Relaxed structures from a DFT study of the aqueous cleavage of the Si-O bond of SiF2-O in the ring SiF2O(SiH2O)3 (a cluster model of SiO2) by water; 3 further explicit waters

They can include metastable forms and fragments. Learned potentials proposed many of the starting structures.

The reactants' complex (2 F, 14 H, 8 O and 4 Si atoms, singlet), relaxed in B3LYP-D4 in a continuum of water:
28
pbc="F F F"
F -2.272 0.18 -0.607
Si -1.199 0.077 -1.781
F -2.083 0.12 -3.111
O -0.463 -1.335 -1.726
Si 0.781 -2.359 -1.383
O 2.2 -1.56 -1.463
Si 3.142 -0.285 -1.055
O 2.408 1.115 -1.473
Si 1.153 2.155 -1.453
O -0.249 1.356 -1.789
O -3.039 0.198 2.625
O -1.237 -1.786 2.024
O -1.166 2.055 1.859
O 0.481 0.037 0.943
H 0.577 -2.925 -0.039
H 0.783 -3.397 -2.429
H 4.389 -0.388 -1.835
H 3.403 -0.298 0.399
H 1.352 3.134 -2.536
H 1.035 2.802 -0.136
H -3.223 0.307 3.57
H -2.429 0.943 2.39
H -1.958 -1.152 2.265
H -1.619 -2.361 1.344
H -0.527 1.406 1.475
H -1.453 2.6 1.111
H 1.287 0.047 1.479
H -0.075 -0.684 1.335

The products' complex (2 F, 14 H, 8 O and 4 Si atoms, singlet), relaxed in B3LYP-D4 in a continuum of water:
28
pbc="F F F"
F 1.099 -2.472 -2.98
Si 1.054 -1.396 -1.8
F 0.697 -0.017 -2.534
O -0.143 -1.749 -0.799
Si -1.739 -1.705 -0.391
O -2.357 -0.242 -0.754
Si -2.491 1.096 -1.691
O -1.366 2.199 -1.265
Si 0 2.648 -0.479
O 0.518 1.479 0.547
O 1.065 -1.538 2.709
O 2.702 0.019 1.06
O 2.506 -1.365 -1.141
O -0.748 0.512 2.637
H -1.834 -1.921 1.061
H -2.441 -2.747 -1.165
H -3.826 1.676 -1.453
H -2.296 0.728 -3.108
H 1.087 2.863 -1.453
H -0.324 3.891 0.257
H -0.195 -0.306 2.723
H 0.795 -2.297 2.17
H 2.012 0.71 0.883
H 3.52 0.486 1.288
H 2.668 -0.845 -0.293
H 1.739 -1.07 2.166
H -1.654 0.2 2.489
H -0.048 1.162 1.315

An intermediate (2 F, 14 H, 8 O and 4 Si atoms, singlet), relaxed in B3LYP-D4 in a continuum of water:
28
pbc="F F F"
F 1.23 -2.858 -1.472
Si 0.531 -1.424 -0.913
F -0.119 0.119 -0.338
O -0.055 -2.163 0.455
Si -1.008 -1.655 1.686
O -2.44 -1.067 1.135
Si -3.159 0.013 0.135
O -2.869 -0.351 -1.436
Si -1.734 -0.364 -2.626
O -0.474 -1.334 -2.235
O 0.543 2.738 -0.316
O 2.689 1.474 0.327
O 2.04 -0.67 -0.899
O 2.384 0.975 2.839
H -1.316 -2.836 2.516
H -0.326 -0.614 2.486
H -4.614 -0.106 0.346
H -2.679 1.378 0.435
H -1.278 1.019 -2.88
H -2.372 -0.94 -3.825
H 0.094 1.877 -0.46
H 0.552 3.175 -1.182
H 2.595 1.273 1.327
H 1.92 2.102 0.08
H 2.472 0.6 -0.168
H 2.776 -1.236 -1.175
H 3.068 0.385 3.195
H 1.548 0.493 2.963

An intermediate (2 F, 14 H, 8 O and 4 Si atoms, singlet), relaxed in B3LYP-D4 in a continuum of water:
28
pbc="F F F"
F 2.012 0.449 1.279
Si 1.453 -0.421 -0.074
F 2.984 -0.79 -0.482
O 0.778 0.92 -0.766
Si 0.181 2.315 -0.149
O -0.802 1.946 1.13
Si -0.703 1.57 2.736
O -0.614 -0.052 2.903
Si 0.063 -1.471 2.431
O 0.521 -1.412 0.857
O -1.621 -1.608 -1.756
O 1.941 -0.69 -3.837
O 0.948 -1.444 -1.525
O -2.797 0.07 0.046
H -0.66 2.939 -1.186
H 1.259 3.213 0.309
H 0.489 2.22 3.316
H -1.953 2.019 3.374
H 1.225 -1.757 3.296
H -0.967 -2.52 2.545
H 1.887 0.275 -3.934
H -1.938 -2.494 -1.521
H -2.048 -0.996 -1.102
H 2.887 -0.893 -3.913
H 1.329 -1.159 -2.412
H -0.061 -1.535 -1.631
H -3.571 0.526 -0.318
H -2.222 0.78 0.386

An intermediate (2 F, 14 H, 8 O and 4 Si atoms, singlet), relaxed in B3LYP-D4 in a continuum of water:
28
pbc="F F F"
F -1.951 -1.571 0.174
Si -1.473 -0.346 1.141
F -2.761 -0.585 2.178
O -0.326 -0.727 2.246
Si 1.118 -1.488 2.388
O 1.153 -2.804 1.413
Si 1.087 -3.527 -0.052
O 0.739 -2.42 -1.211
Si 0.21 -0.927 -1.596
O -0.103 -0.082 -0.181
O 1.35 1.85 0.326
O -1.846 2.458 -1.673
O 0.669 3.495 -1.641
O -1.879 1.226 0.815
H 2.209 -0.569 2.004
H 1.25 -1.945 3.782
H 0.02 -4.546 -0.028
H 2.404 -4.115 -0.361
H -1.015 -1.019 -2.405
H 1.283 -0.173 -2.269
H 1.184 2.528 -0.393
H 0.543 0.754 0.035
H -1.988 1.781 -2.353
H -1.868 1.973 -0.816
H -0.267 3.175 -1.72
H 0.602 4.432 -1.401
H -2.632 1.56 1.328
H 2.288 1.611 0.271

A reactant or product on its own (2 F, 8 H, 5 O and 4 Si atoms, singlet), relaxed in B3LYP-D4 in a continuum of water:
19
pbc="F F F"
O 0.796 -1.645 -1.478
Si -0.716 -1.186 -1.993
O -1.305 -0.038 -0.99
Si -2.236 0.489 0.25
O -1.383 0.37 1.645
Si 0.041 0.013 2.36
O 1.269 0.636 1.46
Si 1.944 1.344 0.199
O 2.502 0.351 -0.928
F 3.172 2.235 0.687
F 0.904 2.392 -0.418
H 0.877 -2.323 -0.786
H -0.505 -0.583 -3.319
H -1.613 -2.358 -2.002
H -3.441 -0.356 0.366
H -2.564 1.906 0.012
H 0.071 0.646 3.689
H 0.229 -1.448 2.419
H 1.959 -0.443 -1.173
